Relaxed point defects in C3OF2 (P21/c)

Each is one defect in a periodic cell, named by the atoms that it adds and removes. Nearby atoms may have rearranged, and its site needn't be the most stable one. Unless it was free, the lattice is the bulk crystal's, which may come from another functional.

O in place of one C atom (C47F32O17, charge +1, atomic moments summing to 0.9 μB), loosely relaxed in r2SCAN+rVV10:
96
Lattice="0 10.321 0 -3.8422 5.1605 -8.1026 -13.0792 0 0.1918" pbc="T T T"
C -5.064 5.968 -8.045
F -12.513 6.976 -7.915
C -11.498 11.184 -7.911
F -5.895 12.238 -7.928
F -6.055 6.812 -7.85
F -12.498 12.042 -7.727
C -3.683 11.605 -7.357
C -9.234 5.398 -7.271
C -3.875 6.275 -7.27
C -9.15 10.529 -7.302
O -15.827 5.321 -7.246
C -10.347 6.359 -7.191
C -15.718 10.565 -7.191
C -10.279 11.459 -7.129
O -3.496 12.687 -6.796
O -3.663 7.204 -6.567
F -8.046 10.81 -6.62
F -8.167 5.677 -6.53
O -10.277 7.364 -6.492
F -14.626 10.807 -6.485
O -10.206 12.431 -6.385
F -13.508 5.127 -6.278
O -5.296 4.739 -5.656
O -5.299 9.927 -5.617
F -7.463 8.289 -5.489
F -7.429 13.408 -5.535
O -11.775 4.569 -5.423
F -14.069 8.107 -5.381
O -12.009 9.886 -5.415
F -13.999 13.152 -5.22
C -5.236 3.755 -4.922
C -5.258 8.949 -4.878
C -6.388 8.011 -4.76
C -11.883 8.846 -4.779
C -6.361 13.138 -4.798
C -11.774 3.569 -4.696
C -12.97 7.852 -4.686
C -12.899 12.964 -4.517
F -3.028 4.335 -4.276
F -9.681 9.477 -4.155
F -3.047 9.515 -4.215
C -4.032 3.479 -4.12
F -9.557 4.148 -4.143
C -4.06 8.664 -4.067
C -6.316 6.935 -3.961
C -10.651 8.581 -4.008
C -6.3 12.078 -3.978
C -10.552 3.307 -3.92
C -12.864 6.795 -3.865
F -7.314 6.07 -3.83
F -7.303 11.222 -3.829
F -13.857 5.938 -3.659
C -12.807 11.954 -3.631
F -13.808 11.108 -3.42
C -3.97 2.428 -3.288
C -3.99 7.59 -3.266
C -5.109 6.634 -3.169
C -10.543 7.509 -3.209
C -5.094 11.8 -3.172
C -11.64 6.533 -3.087
C -10.46 2.295 -3.046
C -11.598 11.718 -2.822
F -2.897 2.165 -2.551
F -2.908 7.304 -2.553
O -5.025 5.612 -2.5
F -9.455 7.258 -2.493
O -5.02 10.8 -2.47
O -11.546 5.539 -2.373
F -9.366 2.061 -2.347
O -11.542 10.8 -2.005
O -6.699 3.051 -1.515
O -13.271 8.167 -1.467
F -2.415 9.838 -1.462
F -2.34 4.804 -1.406
O -6.731 8.173 -1.448
F -8.848 9.849 -1.405
O -13.382 3.024 -1.262
F -8.844 4.703 -1.335
C -6.623 4.032 -0.787
C -13.284 9.162 -0.766
C -6.661 9.187 -0.763
C -1.318 10.073 -0.78
C -1.229 5.079 -0.748
C -7.772 10.149 -0.685
C -13.233 4.067 -0.635
C -7.748 4.971 -0.635
F -4.402 3.444 -0.191
F -4.461 8.61 -0.086
F -11.012 8.812 -0.121
F -11.039 3.415 -0.011
C -5.399 4.306 -0.011
C -1.088 6.177 0.014
C -12.063 9.515 0.047
C -5.46 9.479 0.04
C -7.696 0.923 0.087
C -12 4.321 0.129

O in place of one F atom (C48F31O17, charge +1, atomic moments summing to 1.4 μB), loosely relaxed in r2SCAN+rVV10:
96
Lattice="0 10.321 0 -3.8422 5.1605 -8.1026 -13.0792 0 0.1918" pbc="T T T"
C -11.474 6.014 -7.954
C -4.971 6.031 -8.039
C -4.958 11.186 -8.02
F -5.978 6.88 -7.884
C -11.495 11.211 -7.929
F -5.958 12.037 -7.858
F -12.491 6.84 -7.791
F -12.486 12.078 -7.771
C -9.161 5.398 -7.295
C -9.17 10.525 -7.257
C -15.724 5.37 -7.164
C -10.272 6.333 -7.168
C -3.767 6.316 -7.235
C -15.704 10.525 -7.172
C -3.74 11.479 -7.239
C -10.276 11.492 -7.146
F -8.088 5.65 -6.583
F -8.08 10.784 -6.552
F -14.639 5.648 -6.457
O -10.212 7.343 -6.47
O -3.7 7.315 -6.529
F -14.613 10.801 -6.474
O -10.18 12.506 -6.466
O -3.658 12.486 -6.546
O -5.37 4.737 -5.568
O -11.836 4.743 -5.494
O -11.912 9.912 -5.465
O -5.332 9.913 -5.507
F -7.484 13.366 -5.468
F -14.033 8.223 -5.366
F -7.451 8.211 -5.436
F -13.984 13.411 -5.39
C -5.287 3.732 -4.874
C -11.782 3.749 -4.78
C -11.833 8.905 -4.772
C -5.261 8.905 -4.816
C -6.404 13.101 -4.753
C -12.947 7.95 -4.657
C -6.371 7.943 -4.721
C -12.911 13.133 -4.666
F -3.069 4.295 -4.249
F -3.055 9.461 -4.156
C -4.073 3.446 -4.084
F -9.572 4.298 -4.121
F -9.616 9.468 -4.141
C -10.584 3.454 -3.971
C -10.619 8.614 -3.984
C -4.058 8.611 -4.012
C -12.863 6.875 -3.855
C -6.294 6.863 -3.92
C -6.327 12.043 -3.926
F -7.297 6.01 -3.782
F -7.33 11.191 -3.76
C -12.851 12.067 -3.847
F -13.861 6.014 -3.705
F -13.864 11.225 -3.698
C -4 2.392 -3.252
C -10.523 2.39 -3.151
C -10.538 7.544 -3.175
C -3.976 7.528 -3.211
C -11.651 6.587 -3.062
C -5.089 6.568 -3.119
C -5.124 11.774 -3.116
C -11.647 11.765 -3.047
F -2.922 2.13 -2.53
F -2.886 7.243 -2.523
F -9.452 7.274 -2.465
F -9.45 2.116 -2.424
O -11.57 5.581 -2.369
O -5.014 5.553 -2.44
O -11.58 10.758 -2.354
O -5.06 10.795 -2.38
O -6.729 8.151 -1.522
F -2.272 9.868 -1.486
O -13.243 2.995 -1.354
O -6.732 3.008 -1.441
F -2.289 4.68 -1.428
O -13.239 8.164 -1.366
F -8.836 9.864 -1.356
F -8.838 4.711 -1.333
C -6.639 4.015 -0.751
C -6.636 9.149 -0.83
C -1.198 10.128 -0.76
C -13.163 4.001 -0.66
C -1.199 4.953 -0.729
C -13.164 9.171 -0.674
C -7.727 10.105 -0.676
C -7.746 4.979 -0.633
O -4.376 8.646 -0.187
F -4.428 3.43 -0.126
C -5.324 9.401 -0.054
F -10.948 3.432 -0.031
C -5.421 4.294 0.034
F -10.95 8.614 -0.035
C -11.946 4.289 0.125
C -11.956 9.462 0.123

O in place of one F atom (C48F31O17, charge -1), loosely relaxed in r2SCAN+rVV10:
96
Lattice="0 10.321 0 -3.8422 5.1605 -8.1026 -13.0792 0 0.1918" pbc="T T T"
C -4.97 6.035 -8.072
C -11.506 6.022 -7.984
C -4.952 11.174 -8.026
F -5.954 6.919 -7.95
C -11.484 11.194 -7.914
F -5.947 12.036 -7.874
F -12.531 6.859 -7.825
F -12.497 12.044 -7.756
C -9.188 5.499 -7.373
C -3.773 6.3 -7.255
C -9.153 10.558 -7.258
C -10.27 6.385 -7.237
C -15.715 10.5 -7.151
C -3.744 11.46 -7.231
C -15.739 5.341 -7.149
C -10.274 11.491 -7.125
F -8.069 5.781 -6.679
O -3.695 7.311 -6.566
O -10.28 7.449 -6.57
F -8.062 10.836 -6.548
O -3.662 12.472 -6.544
F -14.666 5.608 -6.415
F -14.629 10.771 -6.436
O -10.223 12.48 -6.401
O -5.332 4.789 -5.551
O -11.89 9.862 -5.473
O -5.324 9.913 -5.521
O -11.943 4.739 -5.44
F -14 8.163 -5.4
F -7.45 8.238 -5.433
F -14.028 13.335 -5.364
F -7.475 13.441 -5.424
C -11.84 3.724 -4.765
C -5.265 3.783 -4.849
C -11.793 8.832 -4.814
C -5.26 8.913 -4.811
C -12.91 7.885 -4.691
C -6.376 7.965 -4.703
C -12.937 13.068 -4.656
C -6.385 13.163 -4.722
F -3.039 4.334 -4.239
F -9.58 9.405 -4.178
F -3.042 9.47 -4.186
C -4.054 3.487 -4.072
F -9.637 4.311 -4.114
C -10.628 3.44 -3.971
C -10.579 8.542 -4.03
C -4.057 8.624 -4.015
C -12.842 6.844 -3.851
C -6.306 6.896 -3.896
C -12.854 11.998 -3.855
C -6.302 12.093 -3.914
F -7.306 6.032 -3.759
F -7.311 11.238 -3.761
F -13.862 6.007 -3.665
F -13.85 11.13 -3.697
C -3.977 2.421 -3.262
C -10.531 2.371 -3.168
C -10.523 7.495 -3.193
C -3.983 7.563 -3.199
C -11.639 6.556 -3.055
C -5.099 6.61 -3.1
C -11.639 11.732 -3.066
C -5.096 11.801 -3.125
F -2.881 2.143 -2.563
F -9.444 2.109 -2.451
F -9.447 7.233 -2.457
F -2.893 7.274 -2.502
O -5.012 5.582 -2.437
O -11.556 10.729 -2.365
O -5.017 10.806 -2.411
O -11.578 5.565 -2.331
O -6.668 3.031 -1.458
F -2.272 4.681 -1.46
O -6.769 8.14 -1.469
F -2.246 9.881 -1.544
O -13.223 3.002 -1.361
O -13.241 8.15 -1.367
F -8.819 4.668 -1.301
F -8.916 9.816 -1.315
C -6.672 9.165 -0.804
C -1.193 10.129 -0.781
C -13.153 4.003 -0.656
C -6.601 4.016 -0.731
C -1.191 4.95 -0.737
C -13.17 9.159 -0.674
C -7.779 10.093 -0.657
C -7.725 4.954 -0.598
F -4.376 3.474 -0.111
O -4.433 8.661 -0.145
F -10.944 3.412 -0.015
F -10.983 8.565 0.01
C -5.363 9.467 -0.036
C -11.945 4.274 0.142
C -5.391 4.316 0.054
C -11.977 9.436 0.145

F in place of one C atom (C47F33O16, charge +1, atomic moments summing to 1.4 μB), loosely relaxed in r2SCAN+rVV10:
96
Lattice="0 10.321 0 -3.8422 5.1605 -8.1026 -13.0792 0 0.1918" pbc="T T T"
C -11.587 5.88 -7.985
C -5.206 5.895 -8.019
F -6.385 6.505 -7.957
C -11.414 11.204 -7.989
F -12.663 6.651 -7.856
F -12.35 12.142 -7.889
C -15.765 9.529 -7.791
F -14.554 14.391 -7.809
C -15.713 14.997 -7.773
F -14.782 8.649 -7.747
C -9.115 10.455 -7.298
C -3.67 11.768 -7.285
C -9.283 5.317 -7.167
C -10.198 11.45 -7.192
C -10.445 6.222 -7.115
C -4.203 6.27 -7.056
C -15.982 5.669 -6.893
O -5.685 8.966 -6.762
C -15.72 10.656 -6.816
F -14.476 11.169 -6.72
O -3.575 12.821 -6.672
F -8.002 10.712 -6.618
O -10.091 12.457 -6.502
O -10.445 7.236 -6.428
F -8.284 5.584 -6.332
O -4.383 7.178 -6.136
F -15.087 6.087 -6.01
C -5.613 8.019 -6.046
F -2.982 10.178 -5.743
O -5.551 4.558 -5.572
O -12.022 4.696 -5.444
O -11.957 9.977 -5.391
F -7.804 8.001 -5.338
F -7.489 13.038 -5.29
C -6.573 7.549 -5.08
F -14.132 8.394 -5.117
F -14.115 13.35 -5.072
C -5.338 3.601 -4.83
C -11.867 3.724 -4.716
C -11.862 8.967 -4.704
C -6.351 12.876 -4.632
C -12.993 8.036 -4.532
C -12.966 13.097 -4.461
F -9.612 4.327 -4.288
F -3.169 4.416 -4.327
C -4.07 3.463 -4.096
F -9.644 9.53 -4.114
C -10.585 3.463 -4.032
C -6.38 6.706 -4.039
C -10.632 8.658 -3.954
C -12.885 6.93 -3.785
F -4.113 8.521 -3.805
C -6.117 11.829 -3.823
F -13.9 6.091 -3.579
F -7.004 10.858 -3.64
C -12.801 12.053 -3.638
F -7.454 6.162 -3.49
F -13.771 11.179 -3.381
C -5.154 6.385 -3.288
C -10.419 2.41 -3.217
C -3.856 2.453 -3.243
C -4.103 7.34 -3.241
C -10.54 7.582 -3.157
C -11.65 6.621 -3.048
C -4.864 11.719 -3.044
C -11.532 11.815 -2.93
F -9.265 2.143 -2.62
O -5.096 5.356 -2.589
F -2.729 2.337 -2.55
F -3.059 7.15 -2.501
F -9.471 7.307 -2.428
O -11.569 5.617 -2.347
O -4.667 10.784 -2.281
O -11.412 10.885 -2.135
F -2.016 9.679 -1.678
O -6.441 8.217 -1.631
F -8.693 9.731 -1.568
F -2.054 4.86 -1.493
O -6.751 2.926 -1.416
F -8.829 4.685 -1.322
O -12.744 8.344 -1.286
O -13.187 3.016 -1.13
C -6.494 9.167 -0.857
C -0.99 5.154 -0.781
C -7.687 10.025 -0.757
C -1.114 10.079 -0.813
C -6.64 3.94 -0.738
C -7.72 4.939 -0.635
C -12.907 9.348 -0.616
C -13.043 4.089 -0.535
F -4.427 3.322 -0.139
C -0.927 6.306 -0.07
F -1.928 7.187 -0.089
F -4.299 8.701 -0.075
C -5.405 4.212 0.024
C -5.375 9.474 0.051

F in place of one C atom (C47F33O16, charge -1), loosely relaxed in r2SCAN+rVV10:
96
Lattice="0 10.321 0 -3.8422 5.1605 -8.1026 -13.0792 0 0.1918" pbc="T T T"
C -11.491 6.097 -7.956
F -12.57 12.031 -7.969
C -9.356 14.546 -7.984
C -16.119 5.433 -7.837
F -12.46 6.999 -7.808
C -4.998 10.984 -7.827
F -5.078 6.846 -7.742
F -6.051 11.745 -7.553
F -15.216 6.33 -7.498
C -9.211 5.323 -7.23
C -15.643 10.539 -7.23
C -9.29 10.475 -7.211
C -10.408 11.427 -7.176
C -3.737 11.391 -7.181
C -10.282 6.325 -7.148
F -14.535 10.856 -6.568
O -3.647 12.453 -6.578
F -8.116 5.575 -6.525
O -10.388 12.425 -6.464
O -10.177 7.328 -6.448
F -8.278 10.735 -6.393
O -3.89 8.361 -5.905
F -6.917 8.382 -5.673
O -5.391 4.588 -5.566
F -3.54 6.917 -5.65
O -11.945 9.871 -5.58
O -11.962 4.817 -5.539
F -14.073 8.215 -5.477
F -14.062 13.457 -5.48
F -7.533 13.243 -5.36
O -4.882 10.132 -5.179
C -11.874 3.799 -4.859
C -11.879 8.877 -4.867
C -5.312 3.604 -4.841
C -6.002 8.048 -4.762
C -4.738 8.882 -4.801
C -12.982 13.161 -4.768
C -13.004 7.938 -4.742
C -6.417 12.973 -4.679
F -3.099 4.206 -4.188
F -9.662 4.372 -4.23
F -9.655 9.415 -4.244
C -4.087 3.324 -4.061
C -10.663 3.509 -4.077
C -10.677 8.585 -4.068
C -12.898 12.074 -3.989
F -7.294 6.26 -3.94
C -12.944 6.877 -3.925
C -6.182 7.013 -3.939
F -13.892 11.205 -3.856
C -6.313 11.89 -3.898
F -13.95 6.023 -3.779
F -7.314 11.03 -3.727
C -3.859 8.602 -3.596
F -2.766 9.365 -3.54
C -3.98 2.244 -3.275
C -10.576 2.428 -3.292
C -10.616 7.531 -3.245
C -11.679 11.777 -3.212
C -11.728 6.575 -3.145
C -5.098 11.625 -3.106
C -5.142 6.611 -2.995
C -4.007 7.516 -2.834
F -2.887 1.989 -2.555
F -9.484 2.139 -2.594
O -11.581 10.739 -2.569
O -11.635 5.547 -2.486
F -9.538 7.251 -2.527
O -5.206 5.542 -2.384
O -5.057 10.716 -2.283
F -3.087 7.133 -1.938
F -8.71 4.721 -1.633
O -6.669 2.959 -1.464
O -13.112 3.063 -1.488
O -13.444 7.791 -1.378
O -6.828 8.167 -1.406
F -8.831 9.983 -1.419
F -2.302 4.489 -1.27
F -2.564 9.734 -0.909
C -6.612 3.991 -0.81
C -7.711 4.968 -0.796
C -13.326 8.829 -0.752
C -13.08 4.013 -0.711
C -6.706 9.175 -0.724
C -1.264 9.884 -0.693
C -7.758 10.202 -0.669
C -1.192 4.818 -0.612
F -10.767 3.637 -0.29
F -10.921 8.682 -0.302
C -0.663 0.588 -0.088
C -12.07 9.336 -0.138
F -4.448 3.403 -0.027
C -11.839 4.375 -0.011
C -7.715 6.011 0.043
F -4.586 8.441 0.034
C -5.454 4.264 0.06

F in place of one O atom (C48F33O15, charge +1), relaxed in r2SCAN+rVV10:
96
Lattice="0 10.321 0 -3.8422 5.1605 -8.1026 -13.0792 0 0.1918" pbc="T T T"
C -11.494 5.949 -7.963
C -4.991 6.051 -7.967
C -4.95 11.219 -8.043
C -11.529 11.15 -7.931
F -5.954 12.074 -7.877
F -12.495 6.807 -7.82
F -5.999 6.903 -7.79
F -12.515 12.027 -7.8
C -9.168 5.282 -7.264
C -3.729 11.508 -7.261
C -10.288 6.238 -7.162
C -3.784 6.325 -7.171
C -15.698 10.549 -7.19
C -9.203 10.477 -7.244
C -15.727 5.404 -7.132
C -10.317 11.44 -7.141
F -8.095 5.554 -6.533
O -10.206 7.25 -6.478
F -14.609 10.819 -6.483
F -8.114 10.758 -6.539
O -10.221 12.461 -6.473
O -3.659 12.503 -6.549
F -14.647 5.678 -6.414
O -3.722 7.299 -6.422
O -5.387 9.989 -5.659
O -11.893 4.732 -5.459
F -7.46 8.216 -5.548
O -11.891 9.881 -5.462
F -7.48 13.293 -5.463
O -5.429 4.744 -5.439
F -14.034 8.227 -5.333
F -14.037 13.398 -5.316
C -5.277 8.982 -4.976
C -11.815 3.733 -4.754
C -5.31 3.697 -4.814
C -6.384 8.008 -4.834
C -11.817 8.879 -4.76
C -6.398 13.018 -4.76
C -12.943 7.938 -4.63
C -12.942 13.113 -4.622
F -3.052 9.561 -4.373
C -4.041 8.729 -4.182
F -9.588 9.423 -4.153
F -9.588 4.291 -4.149
F -3.134 4.332 -4.123
C -10.595 3.437 -3.98
C -4.101 3.426 -4.017
C -6.285 6.978 -3.96
C -10.602 8.578 -3.981
C -6.304 11.936 -3.966
C -12.871 6.872 -3.821
F -7.288 11.057 -3.822
C -12.854 12.042 -3.818
F -13.882 6.024 -3.652
F -7.25 6.102 -3.736
F -13.86 11.188 -3.651
C -3.961 7.683 -3.318
C -4.006 2.345 -3.229
C -10.51 2.365 -3.178
C -5.085 6.84 -3.213
C -10.527 7.514 -3.17
C -5.091 11.668 -3.178
C -11.655 6.576 -3.041
C -11.635 11.743 -3.043
F -2.89 7.416 -2.592
F -9.413 2.076 -2.488
F -2.933 2.083 -2.5
F -9.438 7.225 -2.467
O -4.974 10.623 -2.544
F -4.999 5.814 -2.408
O -11.582 5.575 -2.338
O -11.556 10.742 -2.342
O -6.687 3.005 -1.507
O -6.653 8.112 -1.511
F -8.844 4.645 -1.357
F -2.305 4.709 -1.428
F -8.786 9.771 -1.409
F -2.295 9.898 -1.424
O -13.278 2.99 -1.316
O -13.257 8.213 -1.334
C -6.645 3.972 -0.752
C -6.591 9.105 -0.787
C -13.176 4.014 -0.652
C -1.203 4.982 -0.736
C -7.717 10.044 -0.675
C -1.215 10.166 -0.702
C -7.769 4.914 -0.627
C -13.17 9.219 -0.642
F -4.434 3.388 -0.105
F -4.386 8.525 -0.141
F -10.969 3.428 -0.017
F -10.946 8.665 -0.027
C -5.391 9.384 0.016
C -5.441 4.245 0.056
C -11.954 4.306 0.124
C -11.953 9.511 0.141

F in place of one O atom (C48F33O15, charge -1), loosely relaxed in r2SCAN+rVV10:
96
Lattice="0 10.321 0 -3.8422 5.1605 -8.1026 -13.0792 0 0.1918" pbc="T T T"
C -4.963 5.955 -8.008
C -5.012 11.12 -8.004
F -12.535 6.793 -7.865
F -5.96 6.822 -7.873
C -11.55 11.132 -7.917
F -5.999 12.003 -7.892
F -12.571 11.969 -7.767
C -9.163 5.368 -7.273
C -9.191 10.547 -7.275
C -10.31 6.283 -7.196
C -3.748 6.251 -7.224
C -3.797 11.42 -7.221
C -15.717 5.293 -7.148
C -15.782 10.443 -7.122
C -10.341 11.454 -7.144
F -8.091 5.702 -6.566
O -3.655 7.274 -6.561
F -8.103 10.882 -6.597
O -3.663 12.482 -6.623
O -10.271 7.297 -6.504
F -14.623 5.573 -6.445
F -14.68 10.715 -6.427
O -10.285 12.454 -6.436
O -5.315 4.863 -5.481
O -5.244 10.298 -5.474
O -11.885 4.711 -5.446
F -14.021 8.154 -5.365
F -7.419 8.544 -5.436
O -11.909 9.85 -5.435
F -13.987 13.323 -5.367
F -7.527 13.559 -5.408
C -5.286 3.805 -4.836
C -5.201 9.195 -4.836
C -11.806 3.712 -4.741
C -6.294 8.284 -4.749
C -11.83 8.842 -4.743
C -6.418 13.227 -4.731
C -12.942 7.884 -4.642
C -12.909 13.065 -4.638
F -3.046 4.258 -4.196
F -2.957 9.627 -4.207
C -4.082 3.417 -4.099
F -9.621 4.32 -4.071
C -4.028 8.827 -4.106
F -9.628 9.435 -4.097
C -6.227 7.138 -3.998
C -6.347 12.092 -4.007
C -10.606 3.438 -3.929
F -7.277 6.308 -3.883
C -10.62 8.564 -3.949
F -7.4 11.286 -3.878
C -12.859 6.815 -3.839
C -12.828 11.999 -3.83
F -13.85 5.942 -3.695
F -13.813 11.123 -3.684
C -4.013 2.284 -3.379
C -3.953 7.665 -3.373
C -5.057 6.827 -3.304
C -5.158 11.704 -3.242
C -10.519 2.369 -3.127
C -10.545 7.493 -3.146
C -11.655 6.535 -3.037
C -11.625 11.725 -3.025
F -2.919 1.959 -2.688
F -2.834 7.333 -2.709
F -5.025 5.722 -2.542
O -5.143 10.712 -2.506
F -9.439 2.1 -2.405
F -9.465 7.217 -2.425
O -11.575 5.53 -2.341
O -11.536 10.719 -2.331
F -2.33 4.658 -1.465
O -13.282 2.958 -1.373
O -6.686 2.963 -1.421
O -13.222 8.113 -1.364
F -8.774 9.723 -1.393
F -2.288 9.773 -1.422
F -8.85 4.595 -1.318
O -6.657 8.018 -1.321
C -6.63 3.969 -0.721
C -1.245 4.901 -0.725
C -6.582 9.08 -0.711
C -7.703 10.031 -0.669
C -1.2 10.044 -0.707
C -13.22 3.951 -0.648
C -7.767 4.892 -0.608
C -13.16 9.104 -0.642
F -4.403 3.447 -0.093
F -11.005 3.38 -0.018
F -10.932 8.546 -0.03
F -4.364 8.575 -0.037
C -7.661 0.799 0.112
C -5.421 4.291 0.055
C -11.947 9.39 0.144
C -5.383 9.423 0.07
C -12.021 4.229 0.156

One interstitial H atom (C48F32HO16, charge -1), loosely relaxed in r2SCAN+rVV10:
97
Lattice="0 10.321 0 -3.8422 5.1605 -8.1026 -13.0792 0 0.1918" pbc="T T T"
C -5.011 11.238 -8.084
C -4.774 5.985 -8.03
C -11.469 6.066 -7.959
F -5.788 6.849 -7.852
F -12.446 12.04 -7.873
F -6.077 12.026 -7.936
F -12.452 6.954 -7.828
C -3.567 6.254 -7.379
C -15.599 5.339 -7.312
C -9.155 5.386 -7.273
C -15.743 10.767 -7.266
C -3.819 11.652 -7.344
C -10.26 6.344 -7.171
C -9.144 10.515 -7.236
C -10.257 11.471 -7.167
F -14.448 5.615 -6.657
F -8.06 5.657 -6.571
O -3.457 7.366 -6.627
F -14.651 11.108 -6.573
O -3.803 12.674 -6.643
O -10.187 7.347 -6.464
F -8.079 10.79 -6.489
O -10.203 12.481 -6.471
H -15.614 7.453 -6.121
O -5.267 9.817 -5.579
O -11.871 4.763 -5.451
O -5.413 4.751 -5.505
F -14.041 8.227 -5.459
O -11.917 9.895 -5.546
F -7.465 8.231 -5.425
F -7.491 13.337 -5.435
F -14.034 13.467 -5.32
C -5.295 3.721 -4.853
C -5.237 8.833 -4.847
C -11.849 8.901 -4.827
C -11.816 3.762 -4.744
C -6.383 7.926 -4.715
C -12.961 7.958 -4.696
C -6.388 13.062 -4.748
C -12.946 13.151 -4.627
F -3.089 4.316 -4.218
F -3.008 9.335 -4.192
F -9.643 9.458 -4.178
C -4.072 3.429 -4.085
F -9.593 4.288 -4.113
C -10.611 3.444 -3.963
C -4.049 8.514 -4.04
C -10.659 8.614 -4.011
C -6.282 11.983 -3.959
C -12.914 6.909 -3.865
C -6.338 6.858 -3.905
C -12.872 12.058 -3.854
F -7.278 11.111 -3.798
F -7.371 6.033 -3.75
F -13.924 6.055 -3.74
F -13.875 11.195 -3.731
C -3.966 2.35 -3.294
C -10.545 2.368 -3.168
C -4.005 7.45 -3.223
C -10.596 7.568 -3.172
C -5.064 11.703 -3.183
C -5.142 6.531 -3.117
C -11.706 6.616 -3.07
C -11.659 11.733 -3.083
F -2.872 2.086 -2.587
F -9.457 2.068 -2.464
F -2.93 7.15 -2.505
O -4.972 10.69 -2.494
O -5.087 5.513 -2.431
O -11.603 5.58 -2.426
F -9.512 7.306 -2.45
O -11.569 10.691 -2.447
O -6.616 2.956 -1.431
F -2.326 4.581 -1.358
F -8.725 4.661 -1.428
O -6.707 8.167 -1.445
O -13.147 3.018 -1.297
O -13.231 7.986 -1.323
F -2.261 9.774 -1.288
F -8.819 9.87 -1.344
C -6.621 9.178 -0.752
C -6.553 3.975 -0.749
C -7.66 4.938 -0.683
C -1.213 4.937 -0.704
C -1.097 10.002 -0.666
C -13.139 4.064 -0.635
C -13.119 9.044 -0.64
C -7.725 10.142 -0.641
F -10.887 8.492 -0.071
F -4.425 8.591 -0.106
F -4.372 3.401 -0.032
F -10.881 3.676 -0.007
C -5.413 9.468 0.037
C -5.369 4.273 0.075
C -11.947 4.483 0.101
C -7.6 6.017 0.112
C -11.904 9.351 0.062

One interstitial H atom (C48F32HO16, atomic moments summing to 0.7 μB), loosely relaxed in r2SCAN+rVV10:
97
Lattice="0 10.321 0 -3.8422 5.1605 -8.1026 -13.0792 0 0.1918" pbc="T T T"
C -5.002 11.199 -8.073
C -4.8 5.971 -8.002
C -11.466 6.07 -7.953
C -11.462 11.173 -7.979
F -12.465 12.035 -7.855
F -6.048 12.005 -7.919
F -5.78 6.86 -7.798
F -12.447 6.956 -7.809
C -15.6 5.264 -7.309
C -9.149 5.367 -7.273
C -3.571 6.184 -7.342
C -3.797 11.551 -7.305
C -9.157 10.499 -7.234
C -15.721 10.653 -7.234
C -10.273 11.457 -7.155
C -10.257 6.328 -7.149
F -14.454 5.543 -6.657
F -8.06 5.636 -6.565
O -3.429 7.262 -6.573
O -3.763 12.564 -6.612
F -8.093 10.775 -6.49
F -14.644 10.972 -6.519
O -10.209 12.467 -6.465
O -10.178 7.325 -6.44
H -15.584 7.308 -6.043
O -5.301 9.86 -5.557
O -11.885 4.775 -5.473
O -5.375 4.775 -5.483
O -11.94 9.906 -5.517
F -7.465 13.361 -5.451
F -14.063 8.224 -5.432
F -7.473 8.237 -5.434
F -14.026 13.441 -5.356
C -5.273 3.745 -4.829
C -11.813 3.765 -4.781
C -11.861 8.911 -4.807
C -5.264 8.877 -4.826
C -12.968 7.955 -4.697
C -6.4 7.95 -4.709
C -12.936 13.144 -4.658
C -6.376 13.093 -4.742
F -9.597 4.315 -4.154
F -3.068 4.343 -4.186
F -3.045 9.427 -4.166
F -9.649 9.487 -4.17
C -10.604 3.461 -3.995
C -4.056 3.463 -4.045
C -10.653 8.631 -4.009
C -4.069 8.589 -4.01
C -12.904 6.898 -3.883
C -6.343 6.881 -3.902
C -6.285 12.017 -3.947
C -12.865 12.063 -3.869
F -7.356 6.035 -3.757
F -7.276 11.143 -3.797
F -13.909 6.042 -3.741
F -13.869 11.206 -3.719
C -3.965 2.383 -3.256
C -10.526 2.389 -3.195
C -4.013 7.521 -3.203
C -10.584 7.568 -3.195
C -5.073 11.739 -3.157
C -11.689 6.605 -3.086
C -5.141 6.578 -3.105
C -11.647 11.762 -3.092
F -9.439 2.099 -2.49
F -2.88 2.108 -2.544
F -2.938 7.226 -2.486
F -9.497 7.299 -2.482
O -4.986 10.731 -2.465
O -11.6 5.582 -2.422
O -5.072 5.569 -2.416
O -11.565 10.74 -2.424
O -6.711 8.185 -1.457
O -6.629 2.981 -1.445
F -2.298 4.61 -1.438
F -8.741 4.679 -1.441
O -13.282 8.032 -1.404
F -8.81 9.893 -1.363
O -13.169 3.014 -1.337
F -2.265 9.83 -1.328
C -6.564 3.992 -0.757
C -6.621 9.189 -0.76
C -13.137 4.046 -0.672
C -7.682 4.947 -0.688
C -1.21 4.945 -0.749
C -13.144 9.052 -0.696
C -1.113 10.033 -0.693
C -7.723 10.159 -0.65
F -10.921 8.445 -0.153
F -4.37 3.403 -0.063
F -4.418 8.582 -0.127
F -10.885 3.581 -0.042
C -11.911 9.318 0.02
C -5.404 9.458 0.027
C -5.371 4.267 0.065
C -11.927 4.407 0.085
